Relaxed structures: Fm-3m CaF2(110) on I-42d CuBSe2(101)

3 cells of CaF2(110) on 2 of CuBSe2(101), with [001] along [010]; the film is strained by −2.8% and −4.5% in the plane and +3.5% along its normal. The learned potential PET-MAD placed the film on the substrate, for up to three pairs of terminations. DFT then relaxed up to 6 Å on each side of the interface, with the rest of the substrate held and the rest of the film rigid, and the same atoms of each slab alone.

The interface (16 B, 30 Ca, 16 Cu, 60 F and 32 Se atoms), relaxed in r2SCAN+rVV10:
154
Lattice="5.2733 0 0 0 10.9908 0 0 0 51.2" pbc="T T F"
Se 3.919 0.525 6.787
Se 1.282 6.02 6.787
Se 3.727 3.812 7.485
Se 1.09 9.307 7.485
B 2.926 1.992 7.67
B 0.29 7.487 7.67
B 2.629 5.412 8.205
B 5.266 10.907 8.205
Se 1.237 1.632 8.6
Se 3.874 7.128 8.6
Cu 5.215 3.471 9.332
Cu 2.579 8.966 9.332
Se 1.568 5.069 9.959
Se 4.205 10.565 9.959
Cu 2.64 1.29 10.492
Cu 0.004 6.785 10.492
Se 3.953 3.096 11.307
Se 1.316 8.592 11.307
B 2.634 4.658 11.683
B 5.271 10.153 11.683
Se 1.075 0.86 12.251
Se 3.712 6.356 12.251
B 0 2.55 12.829
B 2.637 8.046 12.829
Se 1.318 4.124 13.194
Se 3.955 9.619 13.194
Cu 2.637 0.435 13.986
Cu 0 5.931 13.986
Se 4.198 2.125 14.564
Se 1.562 7.621 14.564
Cu 2.637 3.815 15.143
Cu 0 9.311 15.143
Se 1.318 0.127 15.934
Se 3.955 5.622 15.934
B 0 1.7 16.299
B 2.637 7.196 16.299
Se 1.075 3.39 16.878
Se 3.712 8.886 16.878
B 0 5.08 17.456
B 2.637 10.576 17.456
Se 3.955 1.159 17.821
Se 1.318 6.654 17.821
Cu 2.637 2.965 18.613
Cu 0 8.461 18.613
Se 4.194 4.654 19.187
Se 1.551 10.16 19.207
Cu 5.232 0.829 19.807
Cu 2.605 6.309 19.782
Se 1.312 2.647 20.528
Se 3.908 8.146 20.505
B 0.007 4.204 20.911
B 2.628 9.705 20.944
Se 3.68 0.416 21.547
Se 1.029 5.916 21.493
B 5.159 7.614 22.034
B 2.57 2.136 22.088
Se 3.954 3.692 22.434
Se 1.253 9.162 22.448
Cu 2.869 5.725 22.888
Cu 0.215 0.232 22.994
Se 1.78 1.713 23.901
Se 4.461 7.205 23.901
Cu 2.24 7.835 24.063
Cu 0.1 3.206 24.233
F 4.668 3.816 26.055
F 1.996 7.55 26.156
F 4.691 0.187 26.433
Ca 3.326 1.97 26.521
Ca 3.362 5.672 26.505
F 2.062 0.134 26.574
F 2.066 3.865 26.563
Ca 3.403 9.368 26.58
F 4.581 7.502 26.762
Ca 0.734 0.19 28.39
F 4.673 2.083 28.392
Ca 0.801 3.84 28.438
F 4.655 5.545 28.427
F 2.099 5.758 28.431
F 2.108 2.001 28.495
Ca 0.7 7.506 28.465
F 2.084 9.268 28.459
F 4.66 9.396 28.522
F 2.022 0.174 30.426
F 4.73 0.212 30.433
Ca 3.385 2.014 30.442
F 2.035 3.863 30.417
Ca 3.385 5.672 30.441
F 4.723 7.492 30.417
Ca 3.37 9.349 30.448
F 4.746 3.836 30.45
F 2.022 7.501 30.462
Ca 0.743 0.185 32.417
F 2.095 2.017 32.416
F 4.662 2.016 32.416
Ca 0.743 3.849 32.417
F 2.095 5.68 32.416
F 4.662 5.68 32.416
Ca 0.743 7.512 32.417
F 2.095 9.344 32.416
F 4.662 9.343 32.416
F 2.026 0.184 34.403
F 4.732 0.185 34.402
Ca 3.379 2.017 34.403
F 2.026 3.848 34.403
F 4.732 3.848 34.402
Ca 3.379 5.68 34.403
F 2.026 7.512 34.403
F 4.732 7.512 34.402
Ca 3.379 9.344 34.403
Ca 0.743 0.185 36.389
F 2.095 2.017 36.388
F 4.662 2.016 36.389
Ca 0.743 3.849 36.389
F 2.095 5.68 36.388
F 4.662 5.68 36.389
Ca 0.743 7.512 36.389
F 2.095 9.344 36.388
F 4.662 9.343 36.389
F 2.026 0.184 38.375
F 4.732 0.185 38.375
Ca 3.379 2.017 38.375
F 2.026 3.848 38.375
F 4.732 3.848 38.375
Ca 3.379 5.68 38.375
F 2.026 7.512 38.375
F 4.732 7.512 38.375
Ca 3.379 9.344 38.375
Ca 0.743 0.184 40.341
Ca 0.743 3.848 40.341
Ca 0.743 7.511 40.341
F 2.1 2.015 40.369
F 4.66 2.015 40.369
F 2.1 5.679 40.369
F 4.66 5.679 40.369
F 2.1 9.342 40.369
F 4.66 9.343 40.369
F 2.029 0.183 42.323
F 4.727 0.182 42.326
F 2.029 3.846 42.323
F 4.727 3.846 42.326
F 2.029 7.51 42.323
F 4.727 7.51 42.326
Ca 3.378 2.015 42.422
Ca 3.378 5.678 42.422
Ca 3.378 9.342 42.422
Ca 0.743 0.182 44.175
Ca 0.743 3.845 44.175
Ca 0.743 7.509 44.175
F 2.044 2.014 44.36
F 4.716 2.013 44.366
F 2.044 5.678 44.36
F 4.716 5.677 44.366
F 2.044 9.341 44.36
F 4.716 9.34 44.366

The strained slab of Fm-3m CaF2(110) alone (30 Ca and 60 F atoms), relaxed in r2SCAN+rVV10:
90
Lattice="5.2733 0 0 0 10.9908 0 0 0 32" pbc="T T F"
F 2.069 0.198 7.054
F 4.674 0.198 7.055
F 2.069 3.861 7.054
F 4.674 3.861 7.055
F 2.069 7.525 7.054
F 4.674 7.525 7.055
Ca 3.371 2.03 7.226
Ca 3.371 5.693 7.226
Ca 3.371 9.357 7.226
Ca 0.735 0.198 8.987
Ca 0.735 3.862 8.987
Ca 0.735 7.526 8.987
F 2.082 2.03 9.08
F 4.66 2.03 9.08
F 2.082 5.694 9.08
F 4.66 5.694 9.08
F 2.082 9.357 9.08
F 4.66 9.357 9.08
F 2.017 0.199 11.032
F 4.725 0.199 11.032
F 2.017 3.863 11.032
F 4.725 3.862 11.032
F 2.017 7.526 11.032
F 4.725 7.526 11.032
Ca 3.371 2.031 11.061
Ca 3.371 5.694 11.061
Ca 3.371 9.358 11.061
Ca 0.734 0.2 13.02
F 2.087 2.032 13.02
F 4.654 2.031 13.02
Ca 0.734 3.864 13.02
F 2.087 5.695 13.02
F 4.654 5.695 13.02
Ca 0.734 7.527 13.02
F 2.087 9.359 13.02
F 4.654 9.358 13.02
F 2.017 0.199 15.006
F 4.724 0.2 15.006
Ca 3.371 2.032 15.006
F 2.017 3.863 15.006
F 4.724 3.863 15.006
Ca 3.371 5.695 15.006
F 2.017 7.526 15.006
F 4.724 7.527 15.006
Ca 3.371 9.359 15.006
Ca 0.734 0.2 16.992
F 2.087 2.032 16.992
F 4.654 2.031 16.992
Ca 0.734 3.864 16.992
F 2.087 5.695 16.992
F 4.654 5.695 16.992
Ca 0.734 7.527 16.992
F 2.087 9.359 16.992
F 4.654 9.358 16.992
F 2.017 0.199 18.978
F 4.724 0.2 18.978
Ca 3.371 2.032 18.979
F 2.017 3.863 18.978
F 4.724 3.863 18.978
Ca 3.371 5.695 18.979
F 2.017 7.526 18.978
F 4.724 7.527 18.978
Ca 3.371 9.359 18.979
Ca 0.735 0.199 20.945
Ca 0.735 3.862 20.945
Ca 0.735 7.526 20.945
F 2.092 2.03 20.972
F 4.651 2.03 20.973
F 2.092 5.694 20.972
F 4.651 5.694 20.973
F 2.092 9.357 20.972
F 4.651 9.357 20.973
F 2.02 0.198 22.927
F 4.719 0.197 22.929
F 2.02 3.861 22.927
F 4.719 3.861 22.929
F 2.02 7.525 22.927
F 4.719 7.524 22.929
Ca 3.37 2.03 23.025
Ca 3.37 5.693 23.025
Ca 3.37 9.357 23.025
Ca 0.734 0.197 24.778
Ca 0.734 3.86 24.778
Ca 0.734 7.524 24.778
F 2.035 2.029 24.964
F 4.708 2.028 24.969
F 2.035 5.692 24.964
F 4.708 5.692 24.969
F 2.035 9.356 24.964
F 4.708 9.355 24.969

The interface (16 B, 30 Ca, 16 Cu, 60 F and 32 Se atoms), relaxed in r2SCAN+rVV10:
154
Lattice="5.2733 0 0 0 10.9908 0 0 0 51.2" pbc="T T F"
Se 1.959 2.655 6.679
Se 4.596 8.151 6.679
Cu 0.083 1.523 6.949
Cu 2.72 7.018 6.949
Cu 0.25 3.924 7.731
Cu 2.887 9.419 7.731
Se 3.881 0.511 8.281
Se 1.244 6.006 8.281
B 2.577 2.156 8.579
B 5.213 7.652 8.579
Se 3.709 3.82 9.208
Se 1.072 9.315 9.208
B 0.003 0.025 9.777
B 2.639 5.52 9.777
Se 1.303 1.599 10.144
Se 3.94 7.095 10.144
Cu 5.271 3.41 10.934
Cu 2.634 8.906 10.934
Se 1.562 5.089 11.509
Se 4.199 10.585 11.509
Cu 2.637 1.285 12.084
Cu 0 6.781 12.084
Se 3.955 3.092 12.875
Se 1.318 8.588 12.875
B 2.637 4.666 13.24
B 0 10.161 13.24
Se 1.075 0.86 13.819
Se 3.712 6.356 13.819
B 0 2.55 14.397
B 2.637 8.046 14.397
Se 1.318 4.124 14.762
Se 3.955 9.619 14.762
Cu 2.637 0.435 15.554
Cu 0 5.931 15.554
Se 4.198 2.125 16.132
Se 1.562 7.621 16.132
Cu 2.637 3.815 16.71
Cu 0 9.311 16.71
Se 1.318 0.127 17.502
Se 3.955 5.622 17.502
B 0 1.7 17.867
B 2.637 7.196 17.867
Se 1.075 3.39 18.445
Se 3.712 8.886 18.445
B 5.26 5.083 19.02
B 2.629 10.587 19.007
Se 3.946 1.157 19.389
Se 1.306 6.646 19.393
Cu 2.624 2.956 20.23
Cu 5.263 8.448 20.241
Se 1.556 10.191 20.715
Se 4.199 4.67 20.751
Cu 5.183 0.798 21.387
Cu 2.543 6.257 21.38
Se 1.229 2.615 22.102
Se 3.818 8.108 22.07
B 2.623 9.842 22.443
B 5.246 4.314 22.508
B 0.249 7.757 22.938
B 2.937 2.236 22.997
Se 3.712 0.411 23.231
Se 1.049 5.934 23.224
Se 1.259 9.215 23.81
Se 3.928 3.679 23.931
F 2.262 1.085 26.536
F 4.944 8.388 26.549
F 4.925 1.064 26.599
F 2.273 4.716 26.582
F 4.939 4.765 26.618
Ca 0.939 2.903 26.743
F 2.286 8.397 26.698
Ca 0.992 6.57 26.763
Ca 0.967 10.232 26.771
Ca 3.6 1.075 28.518
Ca 3.605 4.734 28.533
Ca 3.613 8.397 28.547
F 2.246 2.897 28.601
F 4.946 2.903 28.613
F 2.267 6.548 28.634
F 4.963 6.575 28.619
F 4.951 10.226 28.62
F 2.259 10.253 28.627
F 2.325 1.078 30.573
F 4.888 1.071 30.563
Ca 0.969 2.901 30.594
F 2.325 4.726 30.573
F 4.89 4.735 30.567
Ca 0.973 6.564 30.598
F 2.327 8.4 30.568
F 4.896 8.399 30.578
Ca 0.972 10.235 30.599
Ca 3.608 1.072 32.554
F 2.255 2.903 32.554
F 4.961 2.903 32.554
Ca 3.608 4.735 32.554
F 2.255 6.566 32.554
F 4.961 6.567 32.554
Ca 3.608 8.399 32.554
F 2.255 10.23 32.554
F 4.961 10.23 32.554
F 2.324 1.071 34.54
F 4.891 1.071 34.54
Ca 0.972 2.903 34.541
F 2.324 4.735 34.54
F 4.891 4.734 34.54
Ca 0.972 6.567 34.541
F 2.324 8.399 34.54
F 4.891 8.398 34.54
Ca 0.972 10.231 34.541
Ca 3.608 1.072 36.526
F 2.255 2.903 36.526
F 4.961 2.903 36.526
Ca 3.608 4.735 36.526
F 2.255 6.566 36.526
F 4.961 6.567 36.526
Ca 3.608 8.399 36.526
F 2.255 10.23 36.526
F 4.961 10.23 36.526
F 2.324 1.071 38.512
F 4.891 1.071 38.512
Ca 0.972 2.903 38.513
F 2.324 4.735 38.512
F 4.891 4.734 38.512
Ca 0.972 6.567 38.513
F 2.324 8.399 38.512
F 4.891 8.398 38.512
Ca 0.972 10.231 38.513
Ca 3.609 1.07 40.478
F 2.252 2.902 40.507
F 4.966 2.902 40.506
Ca 3.609 4.734 40.478
F 2.252 6.566 40.507
F 4.966 6.565 40.506
Ca 3.609 8.398 40.478
F 2.252 10.229 40.507
F 4.966 10.229 40.506
F 2.32 1.069 42.463
F 4.894 1.069 42.461
F 2.32 4.732 42.463
F 4.894 4.733 42.461
F 2.32 8.396 42.463
F 4.894 8.396 42.461
Ca 0.971 2.901 42.559
Ca 0.971 6.565 42.559
Ca 0.971 10.228 42.559
Ca 3.608 1.068 44.312
Ca 3.608 4.732 44.312
Ca 3.608 8.396 44.312
F 2.308 2.9 44.503
F 4.909 2.9 44.498
F 2.308 6.563 44.503
F 4.909 6.564 44.498
F 2.308 10.227 44.503
F 4.909 10.228 44.498
